Relaxed structures: Fm-3m Ag(111) on P63/mmc Ru(0001)

12 cells of Ag(111) on 13 of Ru(0001), with [1-21] along [7-5-20]; the film is strained by −2.7% and −2.7% in the plane and +2.3% along its normal. The learned potential PET-MAD placed the film on the substrate, for up to three pairs of terminations. DFT then relaxed up to 6 Å on each side of the interface, with the rest of the substrate held and the rest of the film rigid, and the same atoms of each slab alone.

The interface (Ag60Ru78), relaxed in r2SCAN+rVV10:
138
Lattice="-2.6992 9.3502 0 -6.7479 -7.0126 0 0 0 35.84" pbc="T T F"
Ru -6.747 -5.455 6.588
Ru -5.397 -3.118 6.588
Ru -6.747 -0.78 6.588
Ru -4.048 -0.78 6.588
Ru -1.349 -0.78 6.588
Ru -8.097 1.557 6.588
Ru -5.397 1.557 6.588
Ru -2.698 1.557 6.588
Ru -6.747 3.895 6.588
Ru -4.048 3.895 6.588
Ru -1.349 3.895 6.588
Ru -5.397 6.232 6.588
Ru -2.698 6.232 6.588
Ru -6.748 -3.896 8.64
Ru -4.049 -3.896 8.64
Ru -8.097 -1.558 8.64
Ru -5.398 -1.558 8.64
Ru -2.699 -1.558 8.64
Ru -6.748 0.78 8.64
Ru -4.049 0.78 8.64
Ru -1.349 0.78 8.64
Ru -8.097 3.117 8.64
Ru -5.398 3.117 8.64
Ru -2.699 3.117 8.64
Ru -4.049 5.455 8.64
Ru -2.699 7.792 8.64
Ru -6.749 -5.455 10.792
Ru -5.399 -3.118 10.792
Ru -6.749 -0.78 10.792
Ru -4.049 -0.78 10.792
Ru -1.35 -0.78 10.792
Ru -8.098 1.557 10.792
Ru -5.399 1.557 10.792
Ru -2.7 1.557 10.792
Ru -6.749 3.895 10.792
Ru -4.049 3.895 10.792
Ru -1.35 3.895 10.792
Ru -5.399 6.232 10.792
Ru -2.7 6.232 10.792
Ru -6.743 -3.886 12.941
Ru -4.045 -3.889 12.947
Ru -2.701 -1.55 12.946
Ru -8.096 -1.549 12.947
Ru -5.395 -1.55 12.942
Ru -6.749 0.785 12.943
Ru -4.049 0.789 12.943
Ru -1.352 0.79 12.941
Ru -8.098 3.121 12.941
Ru -5.396 3.123 12.949
Ru -2.696 3.128 12.948
Ru -2.703 7.798 12.946
Ru -4.048 5.462 12.954
Ru -6.749 -5.453 15.058
Ru -5.384 -3.114 15.064
Ru -6.74 -0.786 15.067
Ru -4.053 -0.771 15.065
Ru -1.363 -0.773 15.065
Ru -8.104 1.543 15.063
Ru -5.406 1.549 15.065
Ru -2.712 1.57 15.064
Ru -6.747 3.884 15.066
Ru -4.051 3.897 15.077
Ru -1.341 3.901 15.068
Ru -5.397 6.235 15.076
Ru -2.702 6.23 15.077
Ru -6.714 -3.894 17.092
Ru -4.025 -3.926 17.115
Ru -8.095 -1.555 17.122
Ru -5.369 -1.564 17.128
Ru -2.707 -1.536 17.12
Ru -6.777 0.761 17.121
Ru -4.057 0.818 17.127
Ru -1.357 0.815 17.087
Ru -8.109 3.098 17.084
Ru -5.403 3.107 17.124
Ru -2.68 3.154 17.121
Ru -4.058 5.459 17.143
Ru -2.743 7.798 17.109
Ag -4.648 -3.092 19.624
Ag -6.645 -1.177 19.578
Ag -3.898 -0.465 19.573
Ag -8.548 0.776 19.642
Ag -5.899 1.587 19.588
Ag -3.258 2.24 19.621
Ag -5.279 4.329 19.592
Ag -2.578 4.992 19.588
Ag -4.514 6.976 19.598
Ag -7.359 -3.953 19.691
Ag -1.169 0.305 19.703
Ag -7.95 3.549 19.711
Ag -6.137 -2.758 22.037
Ag -3.425 -1.982 22.014
Ag -8.155 -0.827 22.02
Ag -5.456 -0.038 21.995
Ag -2.766 0.735 22.042
Ag -7.47 1.908 22.048
Ag -4.789 2.696 22.023
Ag -4.106 5.417 22.025
Ag -6.809 -5.492 22.082
Ag -2.101 3.466 22.053
Ag -6.801 4.655 22.054
Ag -3.421 8.13 22.057
Ag -5.659 -4.339 24.444
Ag -7.683 -2.391 24.444
Ag -4.984 -1.612 24.444
Ag -2.285 -0.833 24.444
Ag -7.009 0.336 24.444
Ag -4.309 1.115 24.444
Ag -1.61 1.894 24.444
Ag -9.033 2.284 24.444
Ag -6.334 3.063 24.444
Ag -3.635 3.842 24.444
Ag -5.659 5.79 24.444
Ag -2.96 6.569 24.444
Ag -7.228 -3.951 26.846
Ag -4.529 -3.172 26.846
Ag -6.554 -1.224 26.846
Ag -3.854 -0.445 26.846
Ag -1.155 0.335 26.846
Ag -8.578 0.724 26.846
Ag -5.879 1.503 26.846
Ag -3.18 2.282 26.846
Ag -7.903 3.451 26.846
Ag -5.204 4.23 26.846
Ag -2.505 5.01 26.846
Ag -4.529 6.957 26.846
Ag -6.781 -5.51 29.263
Ag -6.106 -2.782 29.263
Ag -3.407 -2.003 29.263
Ag -8.131 -0.835 29.263
Ag -5.431 -0.055 29.263
Ag -2.732 0.724 29.263
Ag -7.456 1.893 29.263
Ag -4.757 2.672 29.263
Ag -2.057 3.451 29.263
Ag -6.781 4.62 29.263
Ag -4.082 5.399 29.263
Ag -3.407 8.126 29.263

The strained slab of Fm-3m Ag(111) alone (Ag60), relaxed in r2SCAN+rVV10:
60
Lattice="-2.6992 9.3502 0 -6.7479 -7.0126 0 0 0 23.04" pbc="T T F"
Ag -7.272 -3.925 6.7
Ag -4.573 -3.146 6.7
Ag -6.597 -1.198 6.7
Ag -3.898 -0.419 6.7
Ag -1.199 0.36 6.7
Ag -8.622 0.75 6.7
Ag -5.922 1.529 6.7
Ag -3.223 2.308 6.7
Ag -7.947 3.477 6.7
Ag -5.248 4.256 6.7
Ag -2.549 5.035 6.7
Ag -4.573 6.983 6.7
Ag -6.822 -5.483 9.123
Ag -6.148 -2.756 9.123
Ag -3.448 -1.976 9.123
Ag -8.172 -0.808 9.123
Ag -5.473 -0.028 9.123
Ag -2.774 0.751 9.123
Ag -7.497 1.919 9.123
Ag -4.798 2.699 9.123
Ag -2.099 3.478 9.123
Ag -6.822 4.647 9.123
Ag -4.123 5.426 9.123
Ag -3.448 8.153 9.123
Ag -5.7 -4.312 11.521
Ag -7.724 -2.364 11.521
Ag -5.025 -1.585 11.521
Ag -2.326 -0.806 11.521
Ag -7.049 0.363 11.521
Ag -4.35 1.142 11.521
Ag -1.651 1.921 11.521
Ag -9.073 2.311 11.521
Ag -6.374 3.09 11.521
Ag -3.675 3.869 11.521
Ag -5.7 5.817 11.521
Ag -3 6.597 11.521
Ag -7.269 -3.924 13.923
Ag -4.57 -3.144 13.923
Ag -6.594 -1.197 13.923
Ag -3.895 -0.417 13.923
Ag -1.196 0.362 13.923
Ag -8.619 0.751 13.923
Ag -5.919 1.531 13.923
Ag -3.22 2.31 13.923
Ag -7.944 3.479 13.923
Ag -5.245 4.258 13.923
Ag -2.545 5.037 13.923
Ag -4.57 6.985 13.923
Ag -6.822 -5.482 16.34
Ag -6.147 -2.755 16.34
Ag -3.448 -1.976 16.34
Ag -8.171 -0.807 16.34
Ag -5.472 -0.028 16.34
Ag -2.773 0.751 16.34
Ag -7.496 1.92 16.34
Ag -4.797 2.699 16.34
Ag -2.098 3.478 16.34
Ag -6.822 4.647 16.34
Ag -4.122 5.426 16.34
Ag -3.448 8.153 16.34
